Relaxed crystal structures

Zn2InCr3S8 (R-3m), relaxed in r2SCAN:
{"group": "R-3m", "cell": {"a": 7.165, "c": 17.744}, "sites": [["Zn", "6c", 0, 0, 0.3758], ["In", "3a", 0, 0, 0], ["Cr", "9d", 0.5, 0, 0.5], ["S", "6c", 0, 0, 0.2409], ["S", "18h", 0.1593, 0.8407, 0.0922]]}

MnInAlS4 (Pnma), relaxed in r2SCAN:
{"group": "Pnma", "cell": {"a": 12.954, "b": 7.433, "c": 6.098}, "sites": [["Mn", "4a", 0, 0, 0], ["In", "4c", 0.2313, 0.25, 0.5037], ["Al", "4c", 0.4133, 0.25, 0.0781], ["S", "4c", 0.4107, 0.25, 0.714], ["S", "4c", 0.5699, 0.25, 0.242], ["S", "8d", 0.336, 0.0147, 0.2509]]}
